Relaxed crystal structures

SnGe4Te5 (I4/mmm), relaxed in r2SCAN+rVV10:
{"group": "I4/mmm", "cell": {"a": 4.265, "c": 30.107}, "sites": [["Ge", "4e", 0, 0, 0.2001], ["Ge", "4e", 0, 0, 0.3975], ["Sn", "2a", 0, 0, 0], ["Te", "2b", 0, 0, 0.5], ["Te", "4e", 0, 0, 0.1033], ["Te", "4e", 0, 0, 0.3]]}

Ge4AsTe5 (Imm2), relaxed in r2SCAN+rVV10:
{"group": "Imm2", "cell": {"a": 4.106, "b": 60.809, "c": 4.264}, "sites": [["As", "4d", 0, 0.0205, 0.075], ["Te", "4d", 0, 0.0784, -0.064], ["Ge", "4d", 0, 0.1251, -0.0369], ["Te", "4d", 0, 0.1765, -0.1111], ["Ge", "4d", 0, 0.225, -0.0646], ["Te", "4d", 0, 0.2745, -0.1214], ["Ge", "4d", 0, 0.3245, -0.0544], ["Te", "4d", 0, 0.3726, -0.0898], ["Ge", "4d", 0, 0.4239, -0.0067], ["Te", "4d", 0, 0.4714, 1.0178]]}

Ge4AsTe5 (C2/m), relaxed in r2SCAN+rVV10:
{"group": "C2/m", "cell": {"a": 61.602, "b": 4.128, "c": 4.3, "beta": 89.79}, "sites": [["As", "4i", 0.0194, 0, 0.0821], ["Te", "4i", 0.0784, 0, 0.2756], ["Ge", "4i", 0.1242, 0, 0.3207], ["Te", "4i", 0.1769, 0, 0.2576], ["Ge", "4i", 0.2227, 0, 0.2031], ["Te", "4i", 0.2747, 0, 0.245], ["Ge", "4i", 0.3209, 0, 0.2945], ["Te", "4i", 0.3725, 0, 0.2382], ["Ge", "4i", 0.4191, 0, 0.1674], ["Te", "4i", 0.4693, 0, 0.2843]]}

GeAs4Te5 (P3m1), relaxed in r2SCAN+rVV10:
{"group": "P3m1", "cell": {"a": 4.029, "c": 19.628}, "sites": [["As", "1a", 0, 0, 0], ["Ge", "1b", "1/3", "2/3", 0.0522], ["Te", "1b", "1/3", "2/3", 0.1853], ["As", "1c", "2/3", "1/3", 0.2754], ["Te", "1a", 0, 0, 0.3568], ["Te", "1b", "1/3", "2/3", 0.5129], ["As", "1c", "2/3", "1/3", 0.5944], ["Te", "1a", 0, 0, 0.6893], ["As", "1b", "1/3", "2/3", 0.7835], ["Te", "1c", "2/3", "1/3", 0.8647]]}

SnGe4Te5 (Cm), relaxed in r2SCAN+rVV10:
{"group": "Im", "cell": {"a": 4.413, "b": 4.225, "c": 30.54, "beta": 92.87}, "sites": [["Sn", "2a", 0.97, 0, 0], ["Te", "2a", 0.0209, 0, 0.0984], ["Ge", "2a", 0.9371, 0, 0.2018], ["Te", "2a", 0.002, 0, 0.2943], ["Ge", "2a", 0.9209, 0, 0.3992], ["Te", "2a", -0.0102, 0, 0.4919], ["Ge", "2a", 0.9446, 0, 0.6035], ["Te", "2a", 0.0121, 0, 0.6953], ["Ge", "2a", 0.9271, 0, 0.8001], ["Te", "2a", -0.0073, 0, 0.8921]]}

SnGe4Te5 (P21/m), relaxed in r2SCAN+rVV10:
{"group": "P2_1/m", "cell": {"a": 4.39, "b": 4.231, "c": 30.353, "beta": 89.97}, "sites": [["Sn", "2e", 0.2575, 0.25, 0.0494], ["Te", "2e", 0.2437, 0.25, 0.1549], ["Ge", "2e", 0.3192, 0.25, 0.249], ["Te", "2e", 0.2617, 0.25, 0.3525], ["Ge", "2e", 0.1895, 0.25, 0.4463], ["Te", "2e", 0.24, 0.25, 0.5504], ["Ge", "2e", 0.3091, 0.25, 0.6444], ["Te", "2e", 0.2549, 0.25, 0.7488], ["Ge", "2e", 0.1874, 0.25, 0.8435], ["Te", "2e", 0.2475, 0.25, 0.946]]}

SnGe4Te5 (R3m), relaxed in PBEsol:
{"group": "R3m", "cell": {"a": 4.215, "c": 52.744}, "sites": [["Sn", "3a", 0, 0, 0], ["Te", "3a", 0, 0, 0.098], ["Ge", "3a", 0, 0, 0.199], ["Te", "3a", 0, 0, 0.2922], ["Ge", "3a", 0, 0, 0.4028], ["Te", "3a", 0, 0, 0.4961], ["Ge", "3a", 0, 0, 0.597], ["Te", "3a", 0, 0, 0.7002], ["Ge", "3a", 0, 0, 0.8009], ["Te", "3a", 0, 0, 0.8942]]}
